Relaxed structures from a DFT study of the coincidence interface of Si-terminated CoSi2(111) with N-terminated wurtzite AlN(000-1)

They can include metastable forms and reference structures, such as a clean host or a free molecule. Learned potentials proposed many of the starting structures, and made any amorphous part.

A periodic cell (Al52Co36N52Si72), relaxed in r2SCAN with the first 53 atoms held:
212
Lattice="11.2757 0 0 -5.6379 9.765 0 -1.1469 0.1713 22.6088" pbc="T T T"
Si -0.513 1.123 1.135
Si 1.324 4.33 1.068
Si 3.257 7.636 1.051
Si -4.312 7.661 1.129
Si -0.563 7.681 1.056
Si 3.204 1.104 1.151
Si 6.995 1.139 1.166
Si 5.09 4.343 1.172
Si -2.447 4.385 1.17
Co 1.336 6.55 1.173
Co 1.336 0.037 1.603
Co 5.09 0.062 1.617
Co 3.143 3.246 1.636
Co -0.554 3.274 1.625
Co -2.417 6.636 1.568
Co 5.113 6.554 1.592
Co 3.284 9.759 1.565
Co 6.971 3.286 1.774
Si -0.534 5.492 2.364
Si 3.195 5.456 2.377
Si 1.358 8.713 2.388
Si 1.305 2.182 2.542
Si 5.07 2.213 2.534
Si 8.859 2.172 2.498
Si 6.989 5.485 2.466
Si 5.119 8.709 2.508
Si -2.42 8.757 2.508
N 0.176 6.709 20.673
N 4.488 2.232 20.822
N 7.559 2.936 20.805
N -0.649 3.712 20.817
N 2.351 4.533 20.816
N 5.415 5.24 20.812
N -2.798 5.924 20.8
N 3.19 7.514 20.813
N -2.012 8.928 20.829
N 0.988 9.7 20.806
N 9.715 0.719 20.869
N 1.488 1.466 20.884
N -5.023 8.213 20.873
Al 6.229 1.706 21.369
Al 4.09 4 21.377
Al 7.144 4.7 21.375
Al -1.04 5.482 21.398
Al 1.856 6.281 21.394
Al -0.272 8.388 21.387
Al 3.259 0.918 21.464
Al -1.973 2.517 21.463
Al 1.117 3.248 21.482
Al 4.889 6.96 21.457
Al -3.301 7.631 21.486
Al 2.716 9.279 21.482
Al 0.179 0.21 21.592
Si -2.424 6.576 3.939
Si 1.347 6.563 3.911
Si 5.096 6.565 3.948
Si 3.227 9.792 3.942
Si 1.338 0.033 3.986
Si 5.087 0.049 3.968
Si -0.535 3.266 3.968
Si 3.199 3.259 3.997
Si 6.969 3.275 4.041
Co -0.51 5.48 4.626
Co 3.199 5.472 4.638
Co 6.968 5.488 4.711
Co 1.336 8.719 4.67
Co 1.324 2.171 4.831
Co 5.079 2.181 4.827
Co 8.874 2.168 4.764
Co -2.415 8.732 4.777
Co 5.087 8.736 4.783
Si -2.402 4.388 5.375
Si 1.342 4.374 5.491
Si 5.078 4.396 5.478
Si -0.529 7.639 5.498
Si 3.203 7.631 5.51
Si -4.308 7.658 5.522
Si -0.546 1.108 5.634
Si 6.991 1.1 5.569
Si 3.198 1.106 5.659
Si -0.496 5.486 6.921
Si 3.193 5.467 6.928
Si 8.879 2.174 7.022
Si 6.952 5.529 6.959
Si 1.352 8.719 6.99
Si 1.329 2.123 7.131
Si 5.092 2.167 7.085
Si -2.404 8.722 7.058
Si 5.06 8.783 7.091
Co -2.42 4.43 7.617
Co 1.366 4.392 7.804
Co 5.077 4.428 7.804
Co -0.488 7.61 7.827
Co 3.158 7.601 7.81
Co -4.315 7.725 7.852
Co 7.069 1.106 7.995
Co 3.183 1.049 8.087
Co -0.597 1.121 8.154
Si 7.01 3.346 8.282
Si -0.562 3.388 8.321
Si -2.434 6.55 8.346
Si 5.069 6.597 8.337
Si 3.206 3.27 8.457
Si -0.496 9.777 8.474
Si 1.324 6.479 8.668
Si 3.199 9.603 8.79
Si -4.337 9.766 8.952
Si -2.421 4.137 9.913
Si 5.204 3.744 9.973
Si 1.436 4.227 10.093
Si 3.213 7.239 10.063
Si -0.65 7.292 10.089
Si -4.495 7.434 10.113
Si 6.933 0.534 10.222
Si -0.769 0.743 10.415
Co 7.138 2.75 10.422
Co 5.086 5.913 10.442
Co -0.53 3.064 10.49
Co 3.393 2.55 10.597
Co -2.575 6.256 10.556
Co -0.972 9.549 10.637
Co 1.451 6.289 11.252
Co 2.925 9.106 11.333
Si 6.998 4.895 11.38
Co -4.771 9.508 11.449
Si 5.443 1.799 11.526
Si 8.947 2.139 11.528
Si 3.567 4.582 11.539
Si -0.733 5.211 11.466
Si 1.216 2.33 11.603
Si 4.936 7.78 11.689
Si -2.87 8.135 11.672
Si 0.635 8.428 11.711
Si 2.976 0.734 11.784
N 7.063 4.784 13.24
N 6.038 1.763 13.31
N 9.173 2.377 13.313
N 1.086 3.035 13.337
N 3.966 4.132 13.316
N -1.035 5.357 13.288
N 1.903 6.199 13.388
N 4.961 7.14 13.392
N -3.105 7.758 13.446
N -0.078 8.468 13.409
N 2.768 9.252 13.426
N 0.237 0.182 13.487
N 3.21 0.928 13.57
Al 7.436 2.987 13.828
Al -0.687 3.574 13.846
Al -2.793 5.939 13.827
Al 9.757 0.63 13.93
Al 5.332 5.337 13.862
Al 0.228 6.672 13.94
Al 3.151 7.503 13.931
Al 4.385 2.331 13.989
Al 2.238 4.473 13.956
Al -4.917 8.268 14.006
Al 1.096 9.822 13.99
Al 1.471 1.367 14.122
Al -1.821 8.988 14.053
N 9.738 0.704 15.849
N 7.521 2.973 15.758
N -0.687 3.666 15.766
N 2.309 4.448 15.848
N 5.369 5.243 15.783
N -2.843 5.942 15.758
N 0.163 6.708 15.839
N 3.21 7.477 15.848
N 4.484 2.267 15.871
N -4.977 8.206 15.893
N -1.94 8.974 15.911
N 1.045 9.774 15.869
N 1.485 1.446 15.969
Al 6.229 1.752 16.438
Al -2.007 2.448 16.395
Al 4.062 4.012 16.442
Al 7.109 4.725 16.379
Al -1.126 5.423 16.376
Al 1.914 6.22 16.407
Al 4.952 6.988 16.43
Al -3.252 7.692 16.441
Al -0.219 8.472 16.449
Al 2.79 9.238 16.43
Al 0.177 0.188 16.487
Al 3.228 0.964 16.491
Al 1.029 3.199 16.47
N 6.238 1.726 18.335
N -1.99 2.459 18.309
N 4.08 3.991 18.339
N 7.12 4.714 18.294
N -1.122 5.434 18.268
N 1.925 6.228 18.293
N 4.95 6.982 18.334
N -3.282 7.696 18.339
N -0.252 8.473 18.32
N 2.778 9.242 18.332
N 0.177 0.2 18.382
N 3.217 0.954 18.378
N 1.05 3.214 18.358
Al 0.178 6.705 18.822
Al 4.501 2.228 18.927
Al 7.559 2.96 18.905
Al -0.684 3.704 18.918
Al 2.338 4.493 18.92
Al 5.395 5.238 18.912
Al -2.833 5.947 18.902
Al 3.208 7.491 18.91
Al -1.99 8.951 18.929
Al 1.037 9.721 18.91
Al 9.72 0.711 18.958
Al 1.475 1.456 18.972
Al -5.017 8.216 18.962

A slab (Al52Co36N52Si72, net moment 8 μB), relaxed in r2SCAN with the first 53 atoms held:
212
Lattice="11.2757 0 0 -5.6379 9.765 0 0 0 34.0166" pbc="T T F"
N 0.176 6.709 13.933
N 9.715 0.719 14.128
N 1.488 1.466 14.144
N 4.488 2.232 14.082
N 7.559 2.936 14.065
N -0.649 3.712 14.076
N 2.351 4.533 14.076
N 5.415 5.24 14.071
N -2.798 5.924 14.06
N 3.19 7.514 14.073
N 6.252 8.213 14.133
N -2.012 8.928 14.088
N 0.988 9.7 14.066
Al 6.229 1.706 14.629
Al 4.09 4 14.637
Al 7.144 4.7 14.635
Al -0.272 8.388 14.647
Al 3.259 0.918 14.724
Al 9.303 2.517 14.722
Al 1.117 3.248 14.742
Al -1.04 5.482 14.658
Al 1.856 6.281 14.653
Al 4.889 6.96 14.717
Al -3.301 7.631 14.746
Al 2.716 9.279 14.742
Al 0.179 0.21 14.852
Si 0.177 4.501 16.937
Si 2.111 7.807 16.919
Si -1.71 7.852 16.924
Si 2.057 1.276 17.02
Si 5.848 1.311 17.035
Si 9.615 1.294 17.004
Si 3.943 4.515 17.041
Si 7.682 4.557 17.039
Co 0.189 6.721 17.041
Si 5.817 7.832 16.998
Co 7.775 0.165 17.433
Co -3.564 6.808 17.437
Co 0.189 0.208 17.472
Co 3.943 0.233 17.485
Co -1.701 3.445 17.493
Co 1.996 3.418 17.505
Co 3.966 6.725 17.461
Co 5.824 3.458 17.642
Si 2.048 5.628 18.245
Si -1.681 5.663 18.233
Si 5.842 5.656 18.334
Si 0.211 8.884 18.257
Si 7.712 2.344 18.367
Si 0.158 2.354 18.411
Si 3.924 2.384 18.403
Si -3.567 8.929 18.377
Si 3.972 8.88 18.377
N 3.222 0.965 6.784
N 9.284 2.463 6.782
N 7.121 4.716 6.832
N 1.915 6.224 6.823
N 4.956 6.966 6.819
N -0.257 8.475 6.832
N 0.18 0.215 6.9
N 6.256 1.716 6.91
N 1.052 3.21 6.896
N 4.087 3.97 6.909
N -1.114 5.468 6.902
N -3.29 7.731 6.899
N 2.79 9.219 6.897
Al 9.703 0.778 7.23
Al 1.552 1.439 7.233
Al 4.472 2.172 7.239
Al 7.603 3 7.193
Al -0.731 3.664 7.22
Al 2.334 4.526 7.233
Al 5.428 5.254 7.208
Al -2.891 5.938 7.237
Al 0.223 6.762 7.192
Al 3.236 7.415 7.19
Al 6.207 8.189 7.245
Al -1.953 9.025 7.183
Al 1.014 9.686 7.236
N 9.733 0.694 9.176
N 1.461 1.463 9.18
N 4.523 2.217 9.191
N 7.548 2.952 9.183
N -0.671 3.716 9.167
N 2.357 4.442 9.175
N 5.369 5.215 9.188
N -2.852 5.977 9.176
N 0.168 6.708 9.172
N 3.215 7.496 9.169
N 6.262 8.235 9.184
N -2.013 8.968 9.168
N 1.058 9.74 9.177
Al 1.92 6.224 9.631
Al -0.27 8.473 9.63
Al 0.18 0.209 9.73
Al 3.206 0.953 9.673
Al 6.255 1.718 9.713
Al 9.29 2.457 9.664
Al 1.051 3.21 9.714
Al 4.089 3.966 9.716
Al 7.111 4.709 9.661
Al -1.119 5.462 9.683
Al 4.944 6.979 9.671
Al -3.289 7.725 9.713
Al 2.787 9.229 9.709
N 3.204 0.954 11.628
N 6.24 1.71 11.64
N 9.302 2.457 11.615
N 1.063 3.21 11.638
N 4.083 3.974 11.643
N 7.125 4.711 11.613
N -1.12 5.445 11.591
N 1.929 6.227 11.57
N 4.949 6.986 11.623
N -3.301 7.708 11.637
N -0.271 8.479 11.573
N 2.776 9.243 11.633
N 0.181 0.21 11.659
Al 0.181 6.719 12.046
Al 7.563 2.955 12.133
Al -0.674 3.709 12.147
Al 2.346 4.493 12.146
Al 5.396 5.234 12.138
Al -2.839 5.954 12.138
Al 3.208 7.486 12.135
Al -1.998 8.958 12.144
Al 1.026 9.711 12.139
Al 9.722 0.714 12.19
Al 1.482 1.459 12.198
Al 4.499 2.213 12.153
Al 6.249 8.221 12.192
Si 3.945 0.216 19.848
Si 7.717 0.201 19.831
Si -1.697 3.457 19.847
Si -3.569 6.731 19.822
Si 0.191 6.72 19.778
Si 3.956 6.718 19.828
Si 0.189 0.205 19.861
Si 2.056 3.457 19.86
Si 5.827 3.463 19.915
Co -1.668 5.649 20.513
Co 2.048 5.65 20.522
Co 0.192 8.865 20.524
Co 0.181 2.374 20.647
Co 3.935 2.374 20.65
Co 7.715 2.362 20.628
Co 5.833 5.651 20.61
Co -3.567 8.89 20.625
Co 3.947 8.884 20.623
Si 2.063 1.29 21.417
Si 5.827 1.27 21.383
Si 9.583 1.285 21.415
Si 0.186 4.558 21.387
Si 3.933 4.567 21.374
Si 7.726 4.559 21.367
Si -1.683 7.8 21.386
Si 2.064 7.799 21.391
Si 5.829 7.805 21.404
Si -1.683 5.639 22.849
Si 0.186 2.38 22.939
Si 3.944 2.376 22.936
Si 7.708 2.374 22.921
Si 2.06 5.639 22.854
Si 5.828 5.637 22.909
Si -3.565 8.886 22.924
Si 0.19 8.878 22.856
Si 3.943 8.883 22.922
Co 2.065 1.291 23.711
Co 5.827 1.273 23.677
Co 9.583 1.287 23.709
Co 0.188 4.564 23.676
Co 3.935 4.561 23.67
Co 7.721 4.556 23.663
Co -1.678 7.796 23.676
Co 2.056 7.796 23.68
Co 5.828 7.803 23.7
Si 0.187 0.205 24.492
Si 3.95 0.197 24.481
Si 7.702 0.196 24.484
Si -1.685 3.469 24.476
Si 2.062 3.473 24.478
Si 5.828 3.464 24.454
Si -3.56 6.719 24.475
Si 0.189 6.719 24.495
Si 3.939 6.722 24.478
Si 2.067 1.292 26.006
Si 5.826 1.287 25.979
Si 9.584 1.291 26.005
Si 7.71 4.55 25.969
Si 0.188 4.554 25.979
Si 3.943 4.551 25.974
Si -1.686 7.8 25.979
Si 2.063 7.799 25.982
Si 5.827 7.802 25.998
Co 5.827 3.463 26.737
Co 0.188 0.206 26.775
Co 3.949 0.205 26.765
Co 7.703 0.205 26.768
Co -1.691 3.465 26.76
Co 2.068 3.466 26.762
Co -3.568 6.715 26.76
Co 0.188 6.717 26.784
Co 3.945 6.717 26.762
Si 0.188 2.384 27.429
Si 3.952 2.381 27.416
Si 7.701 2.381 27.417
Si -1.692 5.632 27.437
Si 2.069 5.633 27.439
Si 5.827 5.627 27.415
Si -3.566 8.882 27.431
Si 0.188 8.886 27.443
Si 3.943 8.883 27.434

A periodic cell (Al104Co36N104Si72), relaxed in r2SCAN with the first 53 atoms held:
316
Lattice="11.2757 0 -0.0006 -5.6379 9.765 0.0008 -1.1486 0.1732 32.5338" pbc="T T T"
Si 3.257 7.636 1.05
Si -0.514 1.123 1.135
Si 1.324 4.33 1.068
Si -4.312 7.661 1.129
Si -0.563 7.681 1.055
Si 3.203 1.105 1.15
Si 6.995 1.139 1.165
Si 5.09 4.343 1.171
Si -2.447 4.386 1.169
Co 1.336 6.55 1.172
Co 1.336 0.037 1.601
Co 5.09 0.062 1.615
Co 3.143 3.247 1.635
Co -0.555 3.274 1.624
Co -2.417 6.636 1.567
Co 5.113 6.554 1.591
Co 3.284 9.759 1.563
Co 6.971 3.286 1.773
Si -0.534 5.492 2.362
Si 3.195 5.457 2.375
Si 1.358 8.713 2.387
Si 1.305 2.183 2.54
Si 5.07 2.213 2.533
Si 8.859 2.172 2.496
Si 6.989 5.485 2.464
Si 5.119 8.709 2.506
Si -2.42 8.757 2.507
N 0.173 6.713 30.6
N 4.485 2.235 30.748
N 7.556 2.939 30.732
N -0.652 3.715 30.743
N 2.348 4.536 30.743
N 5.412 5.244 30.738
N -2.801 5.928 30.727
N 3.186 7.518 30.739
N 0.985 9.704 30.732
N 9.712 0.722 30.795
N 1.485 1.469 30.811
N -5.026 8.216 30.8
N -2.015 8.932 30.755
Al 6.225 1.709 31.295
Al 4.086 4.003 31.303
Al 7.141 4.703 31.301
Al -1.043 5.485 31.324
Al 1.853 6.285 31.32
Al -0.275 8.392 31.313
Al 3.256 0.921 31.39
Al -1.976 2.521 31.389
Al 1.114 3.252 31.408
Al 4.886 6.964 31.383
Al -3.304 7.634 31.412
Al 2.713 9.283 31.408
Al 0.176 0.213 31.517
Si 8.865 0.027 3.94
Si -2.424 6.576 3.937
Si 1.346 6.563 3.909
Si 5.095 6.565 3.947
Si 1.338 0.033 3.983
Si 5.086 0.05 3.967
Si -0.535 3.266 3.967
Si 3.199 3.259 3.995
Si 6.968 3.275 4.04
Co -0.51 5.48 4.625
Co 3.198 5.472 4.637
Co 6.968 5.489 4.71
Co 1.336 8.72 4.67
Co 1.324 2.171 4.83
Co 5.079 2.181 4.826
Co 8.873 2.168 4.763
Co -2.415 8.732 4.775
Co 5.086 8.736 4.782
Si -2.403 4.388 5.372
Si 1.342 4.374 5.49
Si 5.078 4.396 5.477
Si -0.53 7.639 5.496
Si 3.203 7.631 5.51
Si -4.308 7.658 5.522
Si -0.546 1.109 5.633
Si 6.991 1.1 5.568
Si 3.198 1.106 5.657
Si -0.497 5.486 6.919
Si 3.193 5.468 6.927
Si 8.878 2.172 7.021
Si 6.951 5.529 6.958
Si 1.351 8.719 6.989
Si 1.329 2.123 7.129
Si 5.092 2.167 7.084
Si -2.404 8.722 7.056
Si 5.06 8.783 7.09
Co -2.421 4.428 7.614
Co 1.366 4.392 7.801
Co 5.076 4.429 7.804
Co -0.489 7.609 7.826
Co 3.158 7.602 7.81
Co -4.315 7.725 7.852
Co 7.068 1.106 7.996
Co 3.184 1.049 8.085
Co -0.596 1.122 8.154
Si 7.009 3.346 8.28
Si -0.562 3.388 8.32
Si -2.435 6.547 8.345
Si 5.069 6.598 8.336
Si 3.205 3.27 8.456
Si -0.497 9.776 8.474
Si 1.324 6.48 8.664
Si 3.199 9.606 8.786
Si -4.337 9.766 8.951
Si -2.423 4.141 9.91
Si 5.202 3.747 9.974
Si 1.434 4.227 10.089
Si 3.212 7.24 10.062
Si -0.648 7.292 10.088
Si -4.495 7.433 10.114
Si 6.934 0.535 10.221
Si 10.508 0.745 10.414
Co 7.136 2.752 10.421
Co 5.085 5.916 10.443
Co -0.532 3.067 10.49
Co 3.389 2.555 10.599
Co -2.574 6.259 10.557
Co -0.973 9.547 10.637
Co 1.453 6.285 11.254
Co 2.923 9.106 11.335
Si 6.998 4.899 11.376
Si 5.44 1.797 11.52
Si 8.946 2.141 11.525
Si 3.56 4.589 11.535
Si -0.733 5.213 11.465
Co -4.772 9.509 11.453
Si 1.214 2.332 11.6
Si 4.933 7.783 11.687
Si -2.87 8.137 11.673
Si 0.636 8.427 11.71
Si 2.975 0.734 11.782
N 7.063 4.788 13.238
N 6.038 1.762 13.307
N 9.173 2.381 13.312
N 1.083 3.04 13.339
N 3.962 4.135 13.314
N -1.036 5.361 13.289
N 1.898 6.202 13.39
N 4.956 7.143 13.393
N -0.078 8.467 13.41
N 2.765 9.252 13.432
N 0.233 0.185 13.495
N -3.104 7.76 13.45
N 3.21 0.928 13.571
Al 7.433 2.99 13.818
Al -0.69 3.58 13.845
Al -2.792 5.94 13.827
Al 9.753 0.634 13.924
Al 5.33 5.338 13.851
Al 0.226 6.673 13.945
Al 3.145 7.501 13.931
Al 4.384 2.334 13.977
Al 2.236 4.478 13.956
Al -4.917 8.268 13.998
Al 1.092 9.822 13.99
Al 1.472 1.372 14.115
Al -1.817 8.989 14.053
N 7.517 2.977 15.748
N 9.73 0.708 15.846
N -0.694 3.677 15.77
N 5.367 5.243 15.772
N -2.841 5.944 15.762
N 0.161 6.71 15.848
N 4.486 2.271 15.859
N 2.304 4.454 15.851
N 3.201 7.47 15.854
N -4.977 8.204 15.889
N -1.931 8.976 15.915
N 1.041 9.773 15.873
N 1.486 1.453 15.965
Al 6.229 1.756 16.428
Al 9.259 2.456 16.382
Al 4.059 4.012 16.43
Al 7.105 4.729 16.369
Al -1.126 5.435 16.395
Al 1.902 6.219 16.426
Al 4.948 6.982 16.415
Al -3.247 7.696 16.431
Al 2.785 9.234 16.421
Al 0.175 0.19 16.457
Al 3.235 0.97 16.474
Al 1.021 3.207 16.46
Al -0.214 8.468 16.468
N 0.173 0.202 18.349
N 6.244 1.731 18.323
N -2.005 2.471 18.295
N 1.031 3.221 18.347
N 4.075 3.985 18.325
N 7.11 4.723 18.283
N -1.127 5.456 18.303
N 1.908 6.22 18.327
N 4.947 6.971 18.318
N -3.273 7.711 18.329
N 2.779 9.229 18.325
N 3.227 0.965 18.359
N -0.236 8.47 18.352
Al 9.713 0.717 18.904
Al 1.477 1.46 18.913
Al 4.515 2.231 18.921
Al 7.547 2.978 18.902
Al -0.705 3.712 18.913
Al 2.339 4.474 18.919
Al 5.383 5.226 18.907
Al -2.857 5.959 18.904
Al 0.176 6.709 18.913
Al 3.212 7.475 18.904
Al -5.02 8.214 18.907
Al -1.979 8.97 18.919
Al 1.052 9.738 18.914
N 9.715 0.719 20.804
N 1.479 1.464 20.81
N 4.516 2.223 20.815
N 7.549 2.972 20.801
N -0.697 3.715 20.809
N 2.346 4.469 20.814
N 5.385 5.221 20.805
N -2.859 5.964 20.803
N 0.174 6.716 20.811
N 3.213 7.475 20.806
N -5.024 8.221 20.806
N -1.99 8.974 20.815
N 1.045 9.734 20.812
Al 0.177 0.211 21.386
Al 3.213 0.965 21.393
Al 6.249 1.72 21.397
Al -1.996 2.465 21.397
Al 1.043 3.215 21.392
Al 4.082 3.972 21.399
Al 7.115 4.719 21.398
Al -1.127 5.466 21.397
Al 1.913 6.223 21.394
Al 4.949 6.974 21.392
Al -3.292 7.721 21.391
Al -0.254 8.475 21.392
Al 2.781 9.229 21.391
N 0.177 0.212 23.287
N 3.212 0.966 23.292
N 6.248 1.719 23.295
N -1.994 2.464 23.293
N 1.044 3.215 23.289
N 4.082 3.97 23.296
N 7.114 4.718 23.295
N -1.126 5.468 23.294
N 1.914 6.223 23.293
N 4.949 6.973 23.29
N -3.294 7.722 23.289
N -0.256 8.477 23.291
N 2.781 9.229 23.288
Al 9.721 0.712 23.879
Al 1.476 1.462 23.878
Al 4.512 2.216 23.882
Al 7.55 2.966 23.884
Al -0.689 3.712 23.875
Al 2.345 4.467 23.874
Al 5.381 5.223 23.883
Al -2.862 5.972 23.876
Al 0.177 6.723 23.87
Al 3.216 7.478 23.873
Al -5.028 8.227 23.878
Al -1.996 8.977 23.872
Al 1.047 9.73 23.873
N 9.723 0.712 25.777
N 1.476 1.461 25.778
N 4.509 2.215 25.784
N 7.551 2.965 25.784
N -0.685 3.708 25.77
N 2.347 4.466 25.771
N 5.381 5.225 25.784
N -2.863 5.972 25.771
N 0.177 6.723 25.767
N 3.218 7.482 25.769
N -5.028 8.229 25.778
N -2.002 8.978 25.77
N 1.045 9.731 25.77
Al -1.126 5.46 26.335
Al 1.921 6.225 26.336
Al -0.265 8.482 26.337
Al 0.178 0.213 26.38
Al 3.205 0.961 26.371
Al 6.245 1.714 26.365
Al -1.985 2.46 26.367
Al 1.049 3.212 26.366
Al 4.079 3.971 26.366
Al 7.117 4.719 26.363
Al 4.949 6.982 26.368
Al -3.299 7.723 26.364
Al 2.78 9.234 26.362
N -1.121 5.451 28.22
N 1.926 6.233 28.223
N -0.275 8.481 28.226
N 0.178 0.213 28.286
N 3.202 0.957 28.276
N 6.238 1.714 28.266
N -1.98 2.46 28.267
N 1.06 3.214 28.268
N 4.081 3.979 28.269
N 7.122 4.714 28.262
N 4.947 6.988 28.269
N -3.303 7.713 28.264
N 2.774 9.243 28.261
Al 0.176 6.72 28.746
Al 4.497 2.218 28.845
Al 7.558 2.954 28.835
Al -0.675 3.713 28.84
Al 2.342 4.492 28.839
Al 5.391 5.236 28.839
Al -2.838 5.961 28.83
Al 3.206 7.494 28.838
Al -2.005 8.961 28.847
Al 1.027 9.715 28.832
Al 9.721 0.712 28.884
Al 1.474 1.463 28.893
Al -5.027 8.229 28.888
